Relaxed structures: amorphous Ti76Zr24 oxide

A learned potential made each cell by melting and quenching, and DFT then relaxed it at 0 K.

A cell of the glass, with its volume free (O66Ti25Zr8), relaxed in r2SCAN+rVV10:
99
Lattice="10.4015 0 0 0 10.4015 0 0 0 10.4015" pbc="T T T"
O 0.113 8.697 0.113
O 5.486 0.298 0.211
O 7.541 4.715 0.233
O 0.524 5.878 0.305
O 5.726 7.658 0.277
O 4.845 5.256 0.404
O 3.395 8.583 0.407
Ti 1.045 0.065 0.459
O 2.663 3.544 0.466
Zr 8.541 9.172 0.583
O 9.705 0.559 0.743
O 5.382 2.774 0.664
O 2.782 0.92 0.813
Ti 9.134 5.575 0.812
O 2.696 6.379 1.125
Ti 4.352 7.12 1.393
O 8.584 7.302 1.354
O 9.973 3.865 1.46
Ti 6.43 1.243 1.721
Zr 1.568 4.752 1.809
Zr 6.127 4.437 1.895
O 7.316 9.973 2.025
Ti 3.352 2.194 2.129
O 7.488 2.774 2.122
O 1.471 9.538 2.099
O 4 3.876 2.618
O 4.95 1.323 2.654
O 7.989 5.229 2.696
O 1.678 2.84 2.754
Ti 9.104 3.188 2.949
O 10.396 6.038 2.893
O 5.086 6.183 2.899
O 3.871 8.323 3.046
Ti 8.613 6.919 3.328
O 9.8 1.644 3.384
O 9.194 8.83 3.5
Ti 2.398 9.567 3.573
O 2.858 0.907 3.652
O 6.969 7.784 3.716
O 2.178 5.316 3.754
O 7.081 1.18 4.001
O 6.001 3.868 3.974
Ti 7.489 9.761 3.977
Ti 5.19 7.774 4.308
Zr 1.123 1.866 4.521
O 10.157 3.842 4.548
Zr 4.066 4.775 4.489
O 0.953 10.174 4.639
Ti 0.578 5.658 4.665
O 5.735 9.549 4.769
O 9.306 6.723 5.039
Ti 6.427 2.514 5.081
O 1.289 7.422 5.19
O 2.725 3.169 5.44
Zr 10.069 8.75 5.411
O 5.2 6.372 5.481
O 8.347 9.913 5.694
O 8.007 2.869 5.838
O 3.573 8.663 5.756
O 5.009 1.602 5.959
O 5.015 3.986 6.247
O 2.988 5.857 6.188
O 0.331 1.991 6.536
Ti 9.55 3.53 6.561
O 0.336 5.059 6.591
Zr 4.822 10.076 6.593
Ti 2.413 7.493 6.736
Ti 3.698 2.697 6.917
O 2.808 0.908 6.955
O 1.039 9.293 6.968
O 8.336 5.139 7.054
O 6.337 8.557 7.093
Ti 4.615 5.609 7.288
O 9.154 8.063 7.253
Ti 7.88 9.536 7.535
Ti 9.693 6.358 7.622
Ti 1.177 0.489 7.743
O 6.625 0.622 7.719
O 3.59 4.242 8.202
O 1.164 6.973 8.168
O 3.87 7.117 8.195
O 9.331 0.295 8.265
O 6.168 6.077 8.309
O 9.046 3.243 8.491
O 4.552 9.441 8.52
O 6.257 3.404 8.635
Ti 7.558 4.684 8.719
O 4.21 1.822 8.872
Ti 5.719 7.875 8.858
Ti 6.094 1.621 9.165
O 8.979 6.072 9.262
O 7.499 8.823 9.303
O 1.956 9.808 9.265
O 0.819 1.564 9.43
Ti 9.36 1.656 9.458
Ti 4.18 3.746 9.958
Zr 1.668 7.521 10.053
Ti 3.822 10.227 10.057
O 7.625 1.452 10.236

A cell of the glass, with its volume free (O66Ti25Zr8), relaxed in r2SCAN+rVV10:
99
Lattice="10.4322 0 0 0 10.4322 0 0 0 10.4322" pbc="T T T"
O 4.62 9.064 0.029
O 3.473 1.133 0.256
Ti 0.073 2.234 0.345
Zr 8.811 6.966 0.264
O 9.26 8.919 0.646
Zr 1.245 5.335 0.667
Zr 5.412 0.532 0.836
O 3.011 6.777 0.931
Ti 2.981 8.61 1.07
O 10.297 3.845 1.23
O 0.265 6.952 1.161
O 5.508 5.831 1.275
O 7.145 7.885 1.315
Ti 2.808 2.246 1.617
O 1.103 1.384 1.802
O 2.562 4.054 1.796
O 8.284 5.661 1.95
Ti 8.284 9.219 2.225
O 4.693 2.043 2.291
O 4.017 9.785 2.331
O 6.846 0.253 2.362
O 8.232 2.777 2.447
Ti 6.373 6.665 2.604
Ti 9.198 4.296 2.712
O 1.913 8.506 2.725
O 9.246 0.29 2.999
O 0.835 5.48 3.044
O 9.457 8.124 3.113
Ti 0.58 7.361 3.281
O 4.822 7.301 3.442
Ti 7.755 1.422 3.533
O 2.622 2.223 3.629
O 0.273 3.058 3.725
O 7.127 8.318 3.739
Ti 1.881 4.088 3.81
Zr 0.604 0.988 3.902
Ti 3.541 9.07 3.972
Ti 4.508 2.575 4.102
O 6.449 5.472 4.166
O 3.849 4.315 4.315
O 6.522 2.776 4.375
O 8.949 4.552 4.584
O 2.294 10.245 4.709
O 2.929 7.425 4.851
O 9.082 1.7 5.02
Zr 4.579 6.089 5.138
O 0.344 7.312 5.23
O 7.08 0.152 5.335
Ti 7.198 4.179 5.335
O 4.829 9.454 5.274
Ti 6.627 8.695 5.375
O 1.395 4.413 5.517
O 10.373 10.041 5.462
O 4.644 1.746 5.677
Ti 10.087 3.287 5.731
O 1.004 1.815 5.888
Ti 8.768 0.075 6.209
O 6.01 7.076 6.274
O 8.359 8.595 6.269
Ti 1.855 7.308 6.38
Ti 1.549 0.134 6.558
O 8.392 3.482 6.669
O 5.802 4.54 6.662
O 3.248 5.96 6.784
Ti 5.139 0.402 6.878
Ti 9.608 7.32 6.983
O 8.403 5.984 7.144
O 3.281 0.175 7.221
O 1.295 8.79 7.31
O 0.736 6.238 7.395
O 0.179 3.673 7.57
Zr 2.03 4.551 7.639
O 5.906 9.273 7.649
O 6.88 1.577 7.701
O 3.341 2.988 7.892
Ti 6.552 6.1 7.871
O 9.069 0.151 7.984
O 1.198 0.726 8.405
Ti 9 4.289 8.43
Zr 5.538 3.093 8.484
O 4.768 1.116 8.673
O 9.693 7.903 8.735
O 7.078 4.555 8.824
Ti 2.887 1.443 8.859
O 5.026 6.664 8.94
O 7.342 7.301 9.136
Ti 7.856 1.232 9.283
Ti 6.024 8.614 9.324
Zr 0.059 9.617 9.408
O 8.994 2.806 9.47
O 2.417 5.316 9.457
O 9.805 5.381 9.68
O 1.656 2.679 10.049
O 4.607 3.971 9.99
O 6.949 10.072 10.02
O 6.508 2.075 10.259
Ti 4.291 5.697 10.34
O 9.525 0.729 10.413
O 1.783 9.243 10.373

A cell of the glass, with its volume free (O66Ti25Zr8), relaxed in r2SCAN+rVV10:
99
Lattice="10.5628 0 0 0 10.5628 0 0 0 10.5628" pbc="T T T"
O 3.184 1.556 0.082
O 8.863 4.082 0.066
O 6.438 9.913 0.108
O 0.957 10.251 0.1
Ti 9.168 5.97 0.405
Ti 2.806 10.434 0.474
O 9.803 1.332 0.692
O 2.776 8.324 0.744
O 7.053 2.035 1.12
O 4.987 6.713 1.059
O 7.985 6.914 1.325
Ti 9.804 3.039 1.385
O 1.021 3.281 1.423
O 1.756 5.955 1.504
O 3.968 4.179 1.589
O 4.315 10.153 1.703
Ti 5.667 3.255 1.795
Zr 6.415 0.185 1.853
O 8.349 10.008 1.975
Zr 10.491 10.275 1.998
O 9.853 5.42 2.2
O 10.33 8.206 2.191
Ti 2.29 4.228 2.258
Zr 4.175 8.092 2.278
O 1.976 0.148 2.361
Ti 7.992 8.281 2.605
O 6.232 8.683 2.649
O 5.053 1.705 2.67
O 6.57 4.458 2.678
O 8.969 2.998 2.936
Ti 0.72 6.83 2.913
Ti 3.515 0.74 3.212
O 2.263 7.869 3.294
O 2.631 2.507 3.558
Zr 8.336 4.786 3.572
O 10.136 0.74 3.665
O 1.998 5.198 3.83
O 4.059 9.537 4.006
O 4.482 6.799 4.112
O 7.67 6.768 4.082
O 8.725 9.075 4.176
O 6.834 0.403 4.486
O 10.473 6.938 4.641
Ti 8.809 0.451 4.819
O 4.342 3.983 4.881
Ti 2.678 8.514 5.045
O 4.005 1.059 5.098
Ti 3.358 5.574 5.138
O 9.607 4.731 5.217
Ti 6.11 6.888 5.151
Ti 3.087 2.613 5.334
O 7.092 4.094 5.287
O 1.443 9.684 5.409
Ti 5.426 10.216 5.453
O 6.487 8.558 5.562
Zr 8.821 8.002 5.84
O 8.861 2.057 5.929
O 2.181 6.84 5.898
O 1.504 1.845 6.132
Ti 0.466 5.74 6.097
O 9.561 10.089 6.198
O 1.983 4.364 6.256
O 4.028 8.753 6.306
O 4.945 5.815 6.377
Ti 8.632 3.671 6.506
Ti 5.657 4.072 6.505
O 7.419 6.437 6.598
Ti 0.935 0.089 6.929
O 4.472 2.805 7.052
O 5.596 0.108 7.171
O 10.208 7.017 7.159
Ti 1.103 3.059 7.539
O 10.204 4.263 7.528
O 2.648 0.033 7.648
O 7.166 3.663 7.776
O 8.11 8.607 7.796
Ti 3.785 8.889 8.148
O 0.232 1.445 8.226
Ti 6.816 6.919 8.301
O 0.246 9.47 8.293
O 5.63 8.341 8.512
Zr 3.857 1.493 8.687
O 2.413 2.996 8.658
O 2.525 7.796 8.698
Zr 6.832 10.169 8.822
O 5.648 5.733 8.932
Ti 9.668 8.082 8.873
O 8.342 1.078 9.016
O 5.821 1.527 9.214
O 8.323 6.583 9.348
Ti 10.07 0.322 9.549
O 3.99 10.076 9.561
Zr 7.317 2.756 9.682
O 2.998 5.514 9.863
O 9.057 9.339 10.033
O 0.097 6.913 10.139
Ti 2.026 6.958 10.334
Ti 4.685 5.388 10.491
O 5.815 3.863 10.558

A cell of the glass, with its volume free (O68Ti26Zr8), relaxed in r2SCAN+rVV10:
102
Lattice="10.426 0 0 0 10.426 0 0 0 10.426" pbc="T T T"
Ti 8.41 0.938 0.025
O 5.229 6.572 0.029
O 6.216 8.74 0.03
Ti 3.425 0.73 0.105
Ti 5.874 2.72 0.087
Zr 0.8 3.036 0.086
O 6.91 4.444 0.351
O 1.94 4.538 0.541
O 2.928 7.646 0.781
Ti 8.979 8.133 0.776
O 2.176 1.74 0.898
O 7.693 2.345 1.01
O 4.37 4.547 1.148
O 1.595 9.653 1.119
O 4.33 10.054 1.21
Ti 4.941 8.226 1.308
O 8.461 10.049 1.328
O 0.02 7.421 1.542
O 4.881 2.09 1.601
Ti 8.61 3.998 1.552
Ti 5.992 5.467 1.759
O 10.414 2.094 1.884
O 7.949 5.565 2.231
Ti 1.222 0.696 2.322
O 10.232 4.593 2.355
Ti 1.909 8.168 2.455
O 5.532 6.998 2.598
O 8.277 7.995 2.559
O 5.879 9.333 2.699
Ti 3.845 3.534 2.754
Ti 4.934 0.587 2.928
O 2.921 0.766 3.037
O 5.898 4.218 3.091
O 3.511 8.313 3.229
Ti 7.711 9.676 3.217
O 0.782 9.475 3.286
O 6.729 1.024 3.399
O 8.603 3.082 3.366
O 2.039 3.462 3.392
Zr 9.624 6.428 3.36
O 1.413 6.598 3.425
Ti 10.393 3.166 3.712
O 3.783 5.046 3.894
O 0.75 1.389 4.239
O 4.471 2.405 4.165
O 8.876 0.242 4.344
Ti 2.02 5.24 4.533
Ti 5.051 8.418 4.481
O 4.58 10.251 4.664
O 0.094 4.878 4.799
O 9.86 8.086 4.77
O 6.939 8.739 4.79
Zr 7.678 1.978 4.926
Ti 5.57 4.761 4.921
Zr 2.796 1.432 4.99
Ti 0.116 9.868 5.035
O 8.286 6.081 5.054
O 5.437 6.502 5.292
O 7.136 3.868 5.575
O 1.929 9.97 5.603
O 9.505 2.878 5.778
O 2.131 3.231 6.046
O 2.474 6.153 6.005
Zr 8.281 7.888 6.174
O 4.161 8.243 6.18
Ti 8.859 4.745 6.271
O 4.57 4.369 6.387
O 6.866 1.088 6.552
O 9.424 9.536 6.663
O 3.566 1.216 6.916
Ti 4.043 6.344 6.905
Ti 0.676 2.881 7.089
O 0.47 1.065 7.186
Zr 3.083 9.598 7.308
O 9.273 6.588 7.363
O 6.947 8.642 7.642
O 10.379 4.464 7.652
Zr 3.708 3.119 7.846
O 5.852 6.4 7.917
Ti 6.675 0.121 8.01
O 7.966 4.568 7.971
O 1.175 8.92 7.979
O 3.299 5.121 8.336
Ti 10.146 10.205 8.252
O 4.973 9.869 8.376
O 3.65 7.649 8.52
O 1.777 2.846 8.658
O 5.548 3.795 8.858
Ti 5.554 8.073 8.855
O 8.335 10.266 8.859
Ti 6.702 5.191 9.008
Ti 9.866 5.841 9
O 2.616 10.093 9.332
O 4.237 2.019 9.549
O 1.043 6.648 9.474
O 6.666 1.338 9.551
O 10.028 1.381 9.695
Ti 1.499 8.539 9.859
O 10.164 9.043 9.931
O 8.477 6.778 9.953
Zr 3.166 5.82 10.188
O 9.59 4.315 10.291

A cell of the glass, with its volume free (O66Ti25Zr8), relaxed in r2SCAN+rVV10:
99
Lattice="10.5435 0 0 0 10.5435 0 0 0 10.5435" pbc="T T T"
Zr 4.23 1.564 0.005
O 4.129 7.858 0.014
O 10.313 2.699 0.23
O 3.429 5.005 0.421
Ti 6.489 9.955 0.351
O 8.179 10.535 0.377
Ti 9.138 4.28 0.458
O 5.373 3.375 0.77
Ti 9.411 1.208 0.961
O 2.462 2.174 0.966
O 9.798 8.167 1.044
O 3.215 9.893 1.212
O 5.764 0.974 1.3
O 8.36 5.791 1.293
O 1.676 6.404 1.346
Zr 6.74 6.955 1.252
O 8.142 2.649 1.424
O 6.485 8.925 1.904
Ti 6.482 2.634 2.058
Zr 10.335 6.515 2.177
O 10.287 4.382 2.251
Ti 3.257 5.73 2.257
O 10.247 0.82 2.436
O 5.205 6.1 2.365
Ti 2.547 2.434 2.848
O 3.408 4 2.792
Ti 3.393 9.427 2.942
O 3.276 7.6 3.11
O 2.129 0.286 3.284
O 6.6 4.099 3.338
O 7.432 7.043 3.314
O 0.659 8.2 3.33
Ti 10.499 9.941 3.573
O 6.614 1.651 3.711
O 1.776 5.709 3.775
O 8.782 9.664 3.801
O 4.987 9.909 3.795
O 1.207 2.794 3.926
Ti 10.409 4.063 4.049
Zr 6.976 8.892 4.041
Ti 6.122 5.875 4.143
O 9.746 5.916 4.124
O 3.747 1.813 4.242
O 9 2.956 4.411
Ti 1.924 7.308 4.551
Ti 5.296 1.025 4.893
Ti 7.33 3.311 4.912
O 5.589 7.591 4.946
O 2.719 9.163 5.019
O 4.763 5.119 5.109
O 0.476 0.042 5.191
Ti 2.431 0.603 5.183
O 7.455 5.086 5.495
O 0.618 7.554 5.945
O 6.442 10.135 5.889
O 6.074 2.239 6.048
O 8.209 8.017 5.962
O 0.086 4.391 6.133
Zr 9.41 6.405 6.057
O 3.988 0.313 6.22
O 3.139 6.991 6.22
Zr 4.49 8.817 6.205
O 1.631 1.754 6.402
O 2.837 4.06 6.707
Ti 4.093 5.265 6.763
O 8.861 0.097 6.853
Ti 0.137 0.489 7.008
Ti 7.361 1.162 7.091
O 8.131 2.876 7.098
Ti 1.198 3.429 7.215
Ti 1.72 7.849 7.52
O 5.84 7.918 7.565
Zr 7.674 8.87 7.743
O 0.95 9.639 7.663
O 5.704 4.713 7.792
O 8.549 5.91 7.8
Ti 7.541 4.448 7.944
O 1.12 6.285 8.056
O 3.46 8.638 8.094
O 0.17 1.946 8.223
O 6.947 0.225 8.511
O 3.772 5.907 8.69
O 9.303 8.499 8.77
O 4.394 2.828 9.052
O 1.648 3.71 9.105
Ti 5.086 7.281 9.183
O 2.569 0.666 9.47
O 7.92 3.97 9.644
O 1.528 8.184 9.742
Ti 1.205 1.957 9.843
Ti 4.8 4.428 9.794
O 4.874 10.266 9.825
Zr 1.778 5.736 9.919
Ti 3.149 9.399 9.928
O 6.748 8.275 9.955
O 5.986 5.904 10.137
Ti 10.38 8.967 10.116
O 0.157 0.255 10.363
O 10.387 5.416 10.379

A cell of the glass, with its volume free (O66Ti25Zr8), relaxed in r2SCAN+rVV10:
99
Lattice="10.5348 0 0 0 10.5348 0 0 0 10.5348" pbc="T T T"
Ti 3.642 9.101 0.07
Zr 10.435 4.349 0.213
O 8.388 3.982 0.511
O 2.96 2.464 0.572
O 1.955 8.266 0.633
O 9.953 9.453 0.56
O 1.443 5.533 0.73
O 9.289 6.395 0.659
Zr 5.393 6.614 0.671
Ti 10.062 0.801 0.802
O 5.749 2.509 0.75
Ti 8.303 8.553 1.098
O 7.353 10.04 1.144
O 3.386 0.104 1.261
O 0.34 2.547 1.395
O 4.61 8.401 1.497
O 6.26 4.895 1.568
O 7.104 7.22 1.683
Ti 1.923 6.799 1.85
Ti 8.138 5.501 1.992
O 3.8 6.065 2.028
O 8.842 1.334 2.278
Zr 2.23 1.727 2.32
O 0.857 0.15 2.414
Ti 5.738 3.306 2.497
O 10.057 4.656 2.5
O 3.874 3.331 2.813
O 0.341 7.347 2.753
O 5.595 10.397 2.846
Ti 7.417 0.189 2.879
Ti 3.98 9.655 2.86
Ti 9.67 2.887 2.981
O 7.826 3.681 3.015
O 8.702 9.2 3.114
O 2.564 8.4 3.324
Ti 3.63 5.075 3.552
O 1.88 5.494 3.617
O 8.437 6.132 3.65
O 6.306 1.95 3.657
Zr 0.597 9.165 3.727
O 3.341 0.741 3.767
O 0.874 2.481 3.94
O 5.65 4.502 4.154
Zr 10.356 5.943 4.24
O 7.09 10.284 4.717
O 9.139 2.635 4.81
O 4.471 9.237 4.788
Ti 7.343 3.257 4.893
O 4.134 6.347 4.855
Ti 8.014 8.686 4.918
Zr 5.119 0.746 5.03
O 9.775 7.84 5.048
O 0.023 0.061 5.14
O 6.716 7.517 5.164
Ti 3.288 7.956 5.275
Ti 6.082 5.831 5.499
Ti 0.185 1.744 5.573
O 4.254 2.55 5.619
O 1.506 8.459 5.633
O 7.555 4.712 5.862
O 0.328 5.237 6.091
O 6.82 1.915 6.195
O 8.597 9.506 6.571
O 4.048 0.334 6.848
O 1.544 1.845 6.918
Zr 10.378 8.498 6.997
Ti 3.361 2.415 7.123
O 5.403 5.645 7.11
O 3.644 7.799 7.056
O 9.585 1.931 7.226
O 2.87 4.214 7.402
O 5.906 8.82 7.549
O 8.547 7.331 7.581
Ti 7.79 1.799 7.764
Ti 1.025 4.821 7.751
Ti 4.203 9.44 7.918
Ti 7.528 9.056 8.113
O 0.245 10.141 8.102
Zr 3.893 5.904 8.346
O 1.841 6.235 8.354
O 7.378 0.292 8.579
Ti 0.349 1.539 8.68
O 4.264 2.256 8.727
O 7.114 3.192 8.695
O 9.908 5.161 8.869
O 10.502 7.814 8.99
O 2.559 9.261 8.954
O 0.894 3.282 9.122
Ti 8.764 6.577 9.248
O 4.426 7.562 9.639
O 4.694 10.313 9.607
O 7.084 5.874 9.741
O 9.38 1.587 9.827
O 7.866 8.321 9.822
Ti 0.848 9.178 9.772
O 4.792 4.978 9.935
O 1.087 0.623 10.209
Ti 6.692 4.075 10.168
Ti 4.316 1.606 10.387
